Relaxed crystal structures

Na3Li2Co3N3 (P-62m), relaxed in r2SCAN:
{"group": "P-62m", "cell": {"a": 7.195, "c": 3.499}, "sites": [["Na", "3f", 0.2589, 0, 0], ["Li", "2c", "1/3", "2/3", 0], ["Co", "3g", 0.606, 0, 0.5], ["N", "3f", 0.6043, 0, 0]]}

LiYGe (P-62m), no spin, relaxed in r2SCAN:
{"group": "P-62m", "cell": {"a": 7.089, "c": 4.231}, "sites": [["Y", "3g", 0.5779, 0, 0.5], ["Li", "3f", 0.2327, 0, 0], ["Ge", "2c", "1/3", "2/3", 0], ["Ge", "1b", 0, 0, 0.5]]}

LiScGe (P-62m), relaxed in r2SCAN:
{"group": "P-62m", "cell": {"a": 6.678, "c": 4.061}, "sites": [["Sc", "3g", 0.5693, 0, 0.5], ["Li", "3f", 0.2343, 0, 0], ["Ge", "2c", "1/3", "2/3", 0], ["Ge", "1b", 0, 0, 0.5]]}

Li3Lu3SnGe2 (P-62m), relaxed in r2SCAN:
{"group": "P-62m", "cell": {"a": 6.959, "c": 4.26}, "sites": [["Lu", "3g", 0.552, 0, 0.5], ["Li", "3f", 0.2404, 0, 0], ["Ge", "2c", "1/3", "2/3", 0], ["Sn", "1b", 0, 0, 0.5]]}

Li3Lu3Sn2Ge (P-62m), no spin, relaxed in r2SCAN:
{"group": "P-62m", "cell": {"a": 7.166, "c": 4.365}, "sites": [["Lu", "3g", 0.5921, 0, 0.5], ["Li", "3f", 0.2263, 0, 0], ["Sn", "2c", "1/3", "2/3", 0], ["Ge", "1b", 0, 0, 0.5]]}

LiCaAs (P-62m), relaxed in r2SCAN:
{"group": "P-62m", "cell": {"a": 7.146, "c": 4.246}, "sites": [["Ca", "3g", 0.5787, 0, 0.5], ["Li", "3f", 0.2362, 0, 0], ["As", "2c", "1/3", "2/3", 0], ["As", "1b", 0, 0, 0.5]]}

LiYbAs (P-62m), no spin, relaxed in r2SCAN:
{"group": "P-62m", "cell": {"a": 7.038, "c": 4.215}, "sites": [["Yb", "3g", 0.5799, 0, 0.5], ["Li", "3f", 0.2365, 0, 0], ["As", "2c", "1/3", "2/3", 0], ["As", "1b", 0, 0, 0.5]]}

Li3Ca3SbAs2 (P-62m), relaxed in r2SCAN:
{"group": "P-62m", "cell": {"a": 7.246, "c": 4.351}, "sites": [["Ca", "3g", 0.5619, 0, 0.5], ["Li", "3f", 0.2462, 0, 0], ["As", "2c", "1/3", "2/3", 0], ["Sb", "1b", 0, 0, 0.5]]}
